Relaxed structures from a DFT study of a free-standing 1.84 nm thick (111) film of CoSi2 (Fm-3m); 18 atomic layers, both faces Si-terminated and cut 0.77 Å above the next Co layer, with 8.2 H atoms/nm² adsorbed in an ordered layer on the top face

They can include metastable forms, forms that only their symmetry keeps from distorting, and reference structures, such as a clean host or a free molecule. Many lattices were held, and may come from another functional.

A film (6 Co, 1 H and 12 Si atoms), relaxed in PBEsol:
19
Lattice="3.757 0 0 1.8785 3.2536 0 0 0 31.9" pbc="T T F"
Si 1.881 1.086 7.613
Co 0.002 0.003 8.262
Si 3.759 2.172 9.04
Si 3.757 0.001 10.551
Co 3.758 2.17 11.344
Si 1.878 1.085 12.109
Si 3.753 2.163 13.644
Co 1.875 1.079 14.412
Si 1.874 3.246 15.171
Si 1.871 1.051 16.717
Co 1.871 3.218 17.469
Si 3.749 2.132 18.268
Si 1.869 3.2 19.764
Co 3.747 2.113 20.578
Si 1.869 1.029 21.334
Si 3.747 2.116 22.831
Co 1.869 0.995 23.742
Si 1.869 3.164 24.209
H 1.867 1.689 25.16

A film (6 Co, 1 H and 12 Si atoms), relaxed in PBEsol:
19
Lattice="3.757 0 0 1.8785 3.2536 0 0 0 31.9" pbc="T T F"
Si 1.887 1.088 7.655
Co 0.009 0.004 8.299
Si 3.765 2.173 9.064
Si 0.006 0.002 10.591
Co 3.763 2.171 11.368
Si 1.884 1.087 12.118
Si 3.753 2.174 13.673
Co 1.874 1.09 14.422
Si 3.752 0.006 15.192
Si 1.869 1.092 16.72
Co 3.747 0.008 17.497
Si 3.747 2.177 18.254
Si 3.745 0.006 19.777
Co 3.745 2.175 20.583
Si 1.866 1.09 21.215
Si 3.742 2.174 22.928
Co 1.864 1.089 23.434
Si 3.742 0.005 24.211
H 3.74 0.002 25.724

A film (6 Co, 1 H and 12 Si atoms), relaxed in PBEsol:
19
Lattice="3.757 0 0 1.8785 3.2536 0 0 0 31.9" pbc="T T F"
Si 1.887 1.088 7.603
Co 0.007 0.004 8.252
Si 3.764 2.172 9.03
Si 3.759 0.006 10.541
Co 3.759 2.175 11.333
Si 1.88 1.091 12.096
Si 3.748 2.185 13.632
Co 1.867 1.101 14.399
Si 3.745 0.018 15.158
Si 1.859 1.125 16.703
Co 3.736 0.043 17.455
Si 3.734 2.213 18.255
Si 3.724 0.059 19.751
Co 3.722 2.23 20.565
Si 1.841 1.146 21.321
Si 3.709 2.236 22.818
Co 1.86 1.171 23.728
Si 3.739 0.085 24.195
H 1.256 0.823 25.146

A film (6 Co, 1 H and 12 Si atoms), relaxed in r2SCAN:
19
Lattice="3.757 0 0 1.8785 3.2536 0 0 0 31.9" pbc="T T F"
Si 1.873 1.081 7.614
Co 5.631 3.25 8.263
Si 3.752 2.165 9.044
Si 5.627 3.248 10.554
Co 3.748 2.163 11.345
Si 1.868 1.078 12.11
Si 3.742 2.159 13.648
Co 1.862 1.074 14.413
Si 5.619 3.243 15.169
Si 1.861 1.073 16.718
Co 5.616 3.241 17.471
Si 3.736 2.156 18.267
Si 5.61 3.238 19.763
Co 3.732 2.154 20.58
Si 1.85 1.067 21.332
Si 3.705 2.138 22.832
Co 1.858 1.072 23.745
Si 5.621 3.244 24.202
H 1.226 0.707 25.151
